Relaxed structures: amorphous Ge34Sb6Te48Se12

A learned potential made each cell by melting and quenching, and DFT then relaxed it at 0 K.

A cell of the glass, with its volume free (34 Ge, 6 Sb, 12 Se and 48 Te atoms), relaxed in r2SCAN+rVV10:
100
Lattice="14.6686 0 0 0 14.6686 0 0 0 14.6686" pbc="T T T"
Te 3.649 1.933 -0.001
Te 10.654 4.849 0.016
Te 6.723 4.831 0.23
Ge 6.272 10.767 0.217
Te 11.749 1.09 0.301
Ge 11.783 11.266 0.334
Se 14.004 12.754 0.446
Te 3.997 9.205 0.794
Te 7.712 0.613 1.011
Se 12.42 7.359 1.02
Ge 5.902 2.526 1.144
Sb 13.008 3.514 1.103
Te 14.019 9.466 1.412
Te 1.12 5.898 1.702
Te 0.702 1.389 2.063
Ge 13.233 14.271 2.229
Se 7.08 11.663 2.265
Ge 5.27 13.379 2.252
Te 8.493 8.192 2.456
Ge 4.914 6.739 2.659
Te 10.712 11.873 2.794
Te 3.286 4.639 2.853
Sb 7.378 5.55 2.961
Ge 10.993 7.716 3.06
Te 3.264 11.565 3.204
Ge 7.766 0.971 3.589
Te 11.017 5.152 3.737
Te 5.866 2.757 3.783
Ge 1.616 8.741 3.936
Te 10.279 1.621 4.044
Sb 12.271 9.955 4.119
Te 14.624 6.587 4.234
Ge 0.625 1.076 4.644
Sb 5.281 10.202 4.603
Te 14.235 13.27 4.727
Te 3.972 7.703 5.158
Te 6.629 13.862 5.155
Te 3.081 0.591 5.304
Ge 1.564 4.884 5.71
Se 8.555 10.738 5.789
Ge 1.904 12.442 5.875
Ge 11.261 14.06 5.95
Te 14.257 2.955 6.119
Te 0.621 9.942 6.191
Ge 10.303 5.089 6.259
Ge 8.835 13.075 6.359
Ge 9.966 2.572 6.52
Te 8.004 6.307 6.617
Sb 10.749 9.628 6.634
Se 7.654 2.242 6.947
Te 4.345 4.122 7.002
Te 4.482 11.489 7.019
Te 12.384 6.334 7.213
Se 11.249 1.07 7.821
Ge 6.779 4.283 7.849
Ge 2.616 8.639 7.777
Te 12.037 11.922 7.794
Ge 2.331 0.98 7.889
Se 1.105 13.307 8.123
Te 1.252 6.264 8.163
Se 4.599 0.14 8.608
Sb 6.647 10.289 8.621
Te 8.014 13.252 8.923
Te 5.123 7.787 9.161
Ge 3.602 5.167 9.391
Ge 2.901 12.337 9.549
Se 13.44 3.661 9.625
Ge 12.188 5.693 9.738
Ge 10.181 12.019 9.674
Te 9.59 9.471 10.013
Te 1.677 9.87 10.15
Te 9.7 5.254 10.306
Ge 7.732 1.761 10.421
Te 6.499 4.252 10.463
Ge 4.108 0.737 10.818
Te 2.604 2.913 10.893
Te 5.572 11.341 11.004
Ge 4.018 9.192 11.162
Te 13.131 0.133 11.255
Te 13.361 7.393 11.332
Ge 12.702 2.802 11.715
Ge 11.305 12.861 11.726
Te 2.216 13.799 11.746
Ge 11.5 9.172 11.877
Se 6.102 0.725 12.03
Se 12.949 11.123 12.019
Ge 10.452 3.728 12.317
Se 9.005 1.929 12.579
Te 6.94 7.495 12.728
Ge 4.407 3.76 12.795
Ge 7.793 10.029 12.909
Te 2.681 5.905 13.141
Ge 4.416 7.813 13.216
Te 14.531 3.602 13.401
Te 0.605 8.967 13.654
Te 2.626 11.193 13.781
Te 9.788 12.835 13.777
Ge 14.214 0.343 13.912
Te 10.036 8.83 14.046
Te 4.941 12.926 14.181

A cell of the glass, with its volume free (34 Ge, 6 Sb, 12 Se and 48 Te atoms), relaxed in r2SCAN+rVV10:
100
Lattice="14.6382 0 0 0 14.6382 0 0 0 14.6382" pbc="T T T"
Ge 10.208 4.715 0.249
Ge 0.727 10.323 0.26
Te 12.842 12.745 0.802
Te 4.83 6.221 1.037
Ge 12.004 0.808 1.126
Te 0.565 5.666 1.359
Sb 4.709 12.114 1.389
Ge 10.964 11.088 1.614
Te 2.616 14.054 1.618
Te 9.42 0.059 1.65
Te 6.792 3.156 1.708
Te 11.908 8.643 1.782
Ge 2.946 4.544 1.975
Te 6.991 9.379 2.035
Te 10.871 4.029 2.725
Ge 0.808 9.226 2.744
Ge 8.912 2.272 2.992
Se 6.344 13.184 3.138
Te 0.163 2.227 3.206
Sb 5.183 7.68 3.496
Te 3.068 10.338 3.695
Ge 7.503 11.18 3.839
Te 10.085 11.724 4.035
Sb 14.274 14.182 4.1
Te 4.564 1.568 4.324
Te 7.48 5.836 4.269
Ge 1.047 7.311 4.483
Te 13.891 10.649 4.471
Te 2.871 5.346 4.579
Te 13.243 6.297 4.812
Se 9.034 7.84 4.778
Ge 11.77 8.843 4.895
Ge 12.74 2.808 4.957
Se 12.087 0.375 5.261
Sb 2.128 2.28 5.629
Te 8.555 2.065 5.702
Ge 5.981 2.819 6.143
Ge 6.458 10.831 6.103
Te 4.687 12.784 6.234
Sb 1.619 10.635 6.322
Ge 5.594 5.36 6.451
Te 1.289 14.248 6.464
Te 5.497 8.47 6.611
Se 1.458 8.067 6.745
Te 8.208 13.973 6.791
Ge 9.699 7.49 7.084
Te 14.193 3.132 7.315
Te 10.519 5.046 7.406
Ge 13.092 5.521 7.368
Se 11.513 8.964 7.368
Te 11.606 12.527 7.867
Ge 13.105 0.367 8.018
Ge 3.232 2.552 8.243
Te 8.064 11.177 8.159
Se 7.318 5.279 8.32
Se 5.593 1.838 8.375
Ge 7.59 7.745 8.531
Te 3.855 11.285 8.458
Te 3.403 5.177 8.621
Te 10.955 1.83 8.925
Ge 9.828 14.206 8.859
Te 0.286 10.586 9.189
Te 13.948 6.569 9.655
Ge 1.633 12.946 9.706
Ge 6.283 12.439 9.87
Ge 5.634 4.29 10.009
Ge 12.891 11.944 10.045
Te 3.176 8.546 10.213
Ge 5.835 8.373 10.329
Se 2.337 1.669 10.355
Se 9.202 7.956 10.626
Te 13.326 4.203 10.882
Te 13.857 14.165 10.892
Te 8.636 13.623 11.121
Te 9.233 3.94 11.163
Se 11.571 10.664 11.487
Ge 1.058 3.293 11.659
Se 5.889 6.389 11.742
Te 2.476 5.487 11.934
Ge 8.306 6.249 11.947
Te 6.277 10.513 11.959
Ge 4.31 14.41 12.05
Ge 3.598 10.179 12.209
Te 5.91 2.236 12.348
Te 2.114 12.298 12.374
Ge 10.92 12.649 12.871
Te 14.289 8.656 12.97
Te 11.667 1.475 13.104
Ge 9.513 2.798 13.49
Sb 11.314 8.067 13.715
Te 0.584 1.815 13.776
Te 6.131 13.358 13.816
Ge 1.391 6.893 13.89
Ge 2.98 0.751 14.027
Se 12.219 5.641 14.007
Te 9.194 11.086 14.384
Ge 7.647 1.435 14.465
Te 4.232 3.067 14.452
Te 8.584 6.788 14.517
Te 3.138 8.92 14.574

A cell of the glass, with its volume free (34 Ge, 6 Sb, 12 Se and 48 Te atoms), relaxed in r2SCAN+rVV10:
100
Lattice="14.643 0 0 0 14.643 0 0 0 14.643" pbc="T T T"
Te 6.455 2.894 0.138
Te 1.516 6.864 0.07
Te 8.438 9.117 0.257
Ge 2.157 9.761 0.328
Sb 3.961 4.345 0.365
Sb 4.851 0.221 0.46
Te 7.07 12.745 0.519
Te 12.992 3.325 0.581
Ge 9.853 6.886 0.575
Te 14.276 10.628 0.687
Te 2.209 2.194 1.07
Te 2.941 12.571 1.102
Te 9.474 1.035 1.417
Te 12.2 7.495 1.54
Te 13.998 14.443 1.535
Se 8.392 5.419 1.574
Ge 5.143 11.466 1.848
Te 5.268 8.831 1.883
Se 10.393 12.003 2.379
Ge 8.98 10.062 2.617
Ge 6.373 3.055 2.768
Ge 8.366 13.641 2.814
Ge 12.271 1.333 2.927
Te 1.566 6.946 2.878
Te 4.673 5.062 3.051
Te 5.116 0.813 3.245
Ge 8.836 2.712 3.376
Te 2.901 9.283 3.441
Se 10.434 4.558 3.522
Te 14.213 10.635 3.463
Ge 14.397 13.266 3.81
Se 10.304 8.673 4.011
Se 5.377 12.006 4.167
Ge 7.362 10.734 4.383
Se 13.939 2.755 4.531
Ge 11.267 11.402 4.776
Ge 8.602 6.94 4.86
Se 1.877 13.635 4.883
Te 12.265 14.06 5.109
Ge 12.064 4.078 5.326
Ge 2.063 4.498 5.283
Te 9.015 1.165 5.513
Te 6.641 8.726 5.806
Te 13.965 7.66 6.037
Te 6.874 4.5 6.118
Te 8.845 12.09 6.064
Te 3.639 2.454 6.163
Ge 1.667 0.724 6.552
Te 3.457 6.553 6.604
Ge 14.251 11.461 6.738
Ge 14.016 1.754 6.9
Se 9.988 6.889 6.972
Ge 13.221 5.417 7.147
Te 10.675 2.66 7.202
Ge 9.016 4.829 7.538
Ge 1.484 8.063 7.522
Te 2.113 10.561 7.518
Te 0.76 4.042 7.717
Ge 8.129 10.007 7.803
Te 12.422 9.887 8.071
Se 13.808 13.365 8.448
Te 6.439 0.993 8.458
Ge 6.058 3.649 8.531
Te 5.919 11.442 8.469
Te 2.761 14.258 8.737
Te 5.915 7.433 8.978
Te 9.843 13.529 9.186
Sb 3.991 5.31 9.408
Te 11.988 5.278 9.442
Ge 11.971 12.027 9.542
Se 1.035 7.435 9.752
Te 8.218 4.512 10.004
Ge 9.405 1.745 10.091
Ge 13.45 3.103 10.145
Ge 0.916 12.819 10.165
Ge 1.854 1.829 10.332
Ge 0.082 9.693 10.526
Ge 3.79 9.104 10.708
Te 9.844 9.969 10.771
Ge 6.665 11.953 10.902
Ge 5.797 0.885 10.967
Sb 7.494 7.74 11.307
Te 4.123 2.811 11.569
Ge 9.068 12.577 11.626
Te 11.574 2.032 11.847
Te 0.657 4.314 11.845
Te 4.599 13.37 11.772
Se 3.572 6.838 11.948
Se 13.189 8.21 11.884
Te 12.816 12.292 12.039
Te 0.973 0.187 12.314
Te 8.045 0.9 12.257
Te 5.875 9.882 12.377
Te 2.019 10.506 12.355
Te 10.386 5.953 12.814
Sb 11.622 9.944 13.047
Te 5.802 6.231 13.079
Ge 0.42 2.468 13.706
Ge 10.47 3.417 13.938
Sb 13.365 6.234 13.918

A cell of the glass, with its volume free (34 Ge, 6 Sb, 12 Se and 48 Te atoms), relaxed in r2SCAN+rVV10:
100
Lattice="14.698 0 0 0 14.698 0 0 0 14.698" pbc="T T T"
Ge 11.049 8.113 0.174
Te 5.163 9.575 0.276
Se 9.595 12.782 0.265
Ge 3.934 7.082 0.358
Te 6.235 5.781 0.897
Te 8.531 8.772 0.916
Ge 11.428 14.249 1.101
Sb 7.529 0.433 1.201
Ge 4.772 3.718 1.291
Te 13.509 12.449 1.319
Te 1.068 9.81 1.439
Te 2.278 0.811 1.85
Ge 8.841 11.198 1.919
Te 2.378 4.355 2.331
Te 12.536 8.42 2.325
Te 10.394 1.599 2.467
Sb 13.142 5.653 2.476
Te 2.796 11.617 2.747
Te 14.432 1.628 2.835
Te 6.632 12.197 2.941
Te 5.951 2.131 3.005
Ge 4.97 9.927 2.994
Te 3.008 6.989 3.29
Se 11.051 5.005 3.899
Te 10.502 11.043 3.929
Ge 9.907 8.359 4.024
Ge 0.075 14.077 4.373
Ge 12.145 1.573 4.512
Ge 4.503 5.116 4.535
Ge 3.182 1.608 4.636
Te 14.055 10.461 5.011
Te 7.124 6.046 5.114
Te 14.549 6.055 5.102
Se 12.377 13.927 5.095
Ge 1.759 11.49 5.343
Te 4.311 13.931 5.419
Te 8.585 14.258 5.499
Te 7.382 8.818 5.566
Ge 8.372 11.591 5.751
Ge 12.051 5.83 5.977
Te 2.793 9.013 6.119
Te 0.918 1.199 6.269
Te 10.455 2.534 6.526
Te 6.762 2.871 6.549
Te 11.298 8.341 6.489
Ge 0.145 8.467 6.597
Ge 4.165 2.713 6.727
Te 3.356 5.162 7.058
Ge 6.358 14.653 7.374
Ge 2.628 14.339 7.451
Sb 10.585 14.555 7.522
Ge 6.406 5.345 7.653
Se 9.902 11.361 7.848
Te 5.958 11.952 7.88
Ge 8.874 8.511 7.998
Ge 11.686 4.483 8.138
Se 13.911 3.638 8.228
Se 8.917 5.784 8.291
Te 1.316 12.254 8.324
Ge 3.413 9.974 8.776
Ge 0.233 5.862 8.946
Te 5.478 8.086 8.943
Te 3.938 1.278 9.012
Ge 8.128 12.242 9.213
Te 8.484 0.189 9.576
Te 1.236 8.834 10.016
Te 12.553 6.859 10.106
Te 13.682 1.313 10.51
Ge 8.553 5.154 10.587
Te 6.125 4.178 10.819
Ge 10.096 9.136 10.925
Te 10.337 3.312 11.021
Te 1.584 4.598 11.009
Sb 1.992 13.086 10.992
Se 11.58 12.821 11.108
Te 4.307 11.432 11.287
Sb 5.832 8.742 11.577
Te 8.212 11.199 11.607
Ge 14.182 3.453 11.948
Ge 12.206 4.994 11.88
Te 5.673 14.609 11.908
Ge 9.515 13.697 12.116
Te 8.558 7.215 12.208
Se 0.244 11.516 12.184
Se 3.931 7 12.33
Ge 12.808 14.421 12.371
Ge 2.073 8.577 12.463
Ge 6.134 2.344 12.77
Te 11.728 9.765 13.037
Te 1.946 0.033 13.785
Se 11.383 0.95 13.812
Te 0.124 7.397 13.781
Ge 14.484 13.31 13.77
Se 4.066 2.736 13.907
Ge 1.765 5.217 13.907
Sb 2.748 10.775 13.906
Se 8.035 2.357 14.171
Te 11.161 5.495 14.344
Te 14.546 3.327 14.474
Te 5.658 13.55 14.473

A cell of the glass, with its volume free (34 Ge, 6 Sb, 12 Se and 48 Te atoms), relaxed in r2SCAN+rVV10:
100
Lattice="14.6795 0 0 0 14.6795 0 0 0 14.6795" pbc="T T T"
Te 3.099 6.411 0.242
Ge 11.639 3.484 0.386
Te 1.225 9.887 0.526
Sb 5.855 14.563 0.453
Te 6.338 3.703 1.205
Sb 10.501 13.242 1.191
Te 3.936 2.018 1.649
Ge 7.91 9.916 1.55
Ge 5.43 10.373 1.573
Te 12.109 9.333 1.675
Te 1.476 0.106 1.958
Se 13.486 3.222 2.342
Te 9.901 4.369 2.269
Ge 4.579 7.021 2.376
Te 7.244 7.36 2.532
Te 4.613 12.743 2.514
Ge 14.56 9.046 2.596
Te 8.293 0.289 2.767
Te 0.399 6.523 3.042
Se 3.846 9.221 3.019
Ge 14.171 1.076 3.234
Te 12.392 13.791 3.405
Ge 6.826 13.159 3.966
Ge 11.659 3.411 4.07
Ge 10.511 7.138 4.113
Te 8.333 10.986 4.067
Ge 10.502 0.917 4.548
Te 4.005 5.719 4.593
Te 0.554 10.44 4.648
Ge 4.011 0.526 4.739
Ge 6.604 8.849 4.78
Ge 1.597 3.536 4.924
Te 6.3 4.2 4.869
Se 11.308 9.499 5.113
Ge 14.076 6.658 5.44
Se 11.923 5.551 5.591
Te 1.992 13.443 5.58
Te 14.091 1.867 5.743
Te 8.487 7.273 6.075
Te 6.05 14.106 6.252
Se 3.35 2.372 6.382
Te 9.004 3.007 6.353
Ge 2.847 8.042 6.643
Sb 13.617 9.062 6.651
Te 1.08 5.346 6.942
Te 10.652 14.469 7.05
Ge 10.053 9.111 7.131
Te 4.628 10.55 7.091
Ge 7.031 4.644 7.428
Ge 1.64 0.872 7.471
Se 8.943 11.205 7.48
Te 13.362 12.207 7.794
Ge 2.794 12.3 7.814
Ge 8.173 0.868 8.015
Ge 11.189 2.335 8.001
Te 4.644 6.86 8.369
Te 11.646 8.097 8.829
Te 1.051 8.555 8.756
Ge 0.873 11.165 8.895
Te 5.803 2.801 9.086
Te 9.178 5.785 9.306
Ge 5.04 9.241 9.357
Te 3.328 14.285 9.353
Te 1.122 2.963 9.634
Ge 8.67 11.426 9.846
Te 6.947 13.406 10.042
Te 9.648 1.793 10.245
Ge 12.895 12.803 10.307
Te 12.876 0.712 10.551
Sb 3.308 4.537 10.626
Se 12.856 4.566 10.564
Te 7.383 9.24 10.649
Ge 7.747 3.896 10.717
Se 3.487 10.047 10.936
Ge 10.826 5.533 11.31
Te 0.483 11.935 11.385
Ge 5.162 0.833 11.6
Sb 0.836 0.891 11.565
Te 10.671 11.902 11.587
Te 13.17 9.1 12.027
Te 6.174 6.009 12.124
Te 1.516 6.356 12.058
Ge 8.677 14.287 12.202
Sb 5.555 11.345 12.3
Ge 14.151 4.817 12.582
Ge 11.489 7.311 12.847
Te 3.517 2.758 12.911
Se 7.074 1.438 13.015
Te 9.537 4.061 13.046
Te 3.854 13.608 13.278
Te 14.621 2.577 13.785
Se 9.507 8.129 13.789
Ge 4.904 4.74 14.018
Te 12.796 12.821 13.999
Se 4.731 9.64 14.11
Te 7.866 12.365 14.118
Te 10.557 0.81 14.196
Ge 8.124 6.094 14.239
Se 12.912 5.954 14.348
Ge 13.471 10.303 14.344

A cell of the glass, with its volume free (34 Ge, 6 Sb, 12 Se and 48 Te atoms), relaxed in r2SCAN+rVV10:
100
Lattice="14.6835 0 0 0 14.6835 0 0 0 14.6835" pbc="T T T"
Ge 0.514 1.619 0.263
Ge 14.544 5.438 0.333
Te 1.264 7.665 0.282
Se 6.688 11.006 0.485
Se 4.612 1.988 0.576
Se 8.14 3.607 0.88
Ge 6.137 8.516 1.165
Ge 0.652 13.909 1.191
Te 4.714 5.926 1.302
Te 1.37 3.72 1.706
Se 12.57 5.558 1.735
Te 11.017 8.577 1.681
Te 8.009 14.6 1.651
Ge 10.33 11.076 1.808
Se 12.545 14.452 2.038
Ge 12.602 12.095 2.149
Sb 4.629 14.23 2.185
Te 4.029 9.721 2.733
Ge 7.875 11.172 2.672
Te 1.997 0.144 3.373
Te 7.918 8.567 3.403
Se 10.685 3.143 3.498
Ge 4.998 3.237 3.456
Te 14.639 11.064 3.46
Te 0.54 7.534 3.607
Ge 5.535 11.858 3.615
Ge 13.45 5.615 3.923
Ge 7.871 0.718 4.116
Te 7.174 4.801 4.281
Te 14.503 3.094 4.393
Sb 12.178 1.156 4.536
Te 5.359 0.793 4.832
Te 4.129 7.796 4.806
Te 9.655 13.6 4.8
Ge 8.825 2.839 4.903
Ge 1.475 12.618 5.086
Te 3.142 4.24 5.204
Se 11.26 10.487 5.362
Te 11.397 6.207 5.456
Ge 6.386 8.906 5.555
Ge 0.113 8.371 6.045
Te 13.843 13.498 6.143
Ge 12.342 8.538 6.174
Te 5.736 11.378 6.16
Ge 5.687 5.582 6.466
Te 13.166 2.832 6.958
Te 0.598 6.034 7.101
Se 9.446 3.215 7.177
Te 7.645 7.462 7.318
Te 2.729 0.478 7.44
Te 1.333 10.144 7.448
Te 9.442 10.578 7.406
Ge 9.344 13.203 7.404
Ge 3.444 3.006 7.5
Sb 14.629 0.658 8.148
Te 5.916 3.463 8.133
Te 7.14 14.368 8.141
Ge 13.684 11.071 8.566
Se 10.902 14.505 8.68
Ge 9.057 1.41 8.775
Te 12.032 8.758 8.783
Te 4.182 7.479 9.149
Ge 1.946 6.189 9.318
Sb 12.959 6.163 9.516
Te 1.972 3.616 9.577
Te 7.282 9.815 9.58
Te 4.047 11.457 9.849
Te 9.097 5.823 9.923
Te 1.691 12.973 10.336
Te 11.918 2.794 10.511
Ge 2.84 9.148 10.851
Sb 9.123 2.849 11.122
Te 0.054 10.79 11.09
Te 0.362 7.065 11.247
Te 7.818 11.989 11.319
Te 5.308 0.285 11.441
Ge 11.082 6.625 11.409
Sb 6.618 7.115 11.45
Te 10.789 9.153 12.125
Te 5.773 4.403 12.218
Ge 5.22 12.383 12.211
Ge 12.458 12.059 12.304
Se 13.773 14.186 12.262
Ge 12.016 1.031 12.475
Te 9.541 0.361 12.639
Te 1.654 2.209 12.664
Ge 13.504 4.4 12.887
Te 4.481 8.705 13.052
Ge 3.668 0.73 13.403
Se 11.253 5.399 13.412
Ge 8.487 10.465 13.462
Ge 3.253 6.285 13.669
Te 8.18 7.367 13.967
Ge 12.598 8.562 14.189
Se 10.059 12.108 14.347
Ge 7.087 1.684 14.42
Te 2.938 13.101 14.406
Ge 6.746 5.166 14.507
Te 12.669 2.442 14.627
Te 13.712 11.117 14.552
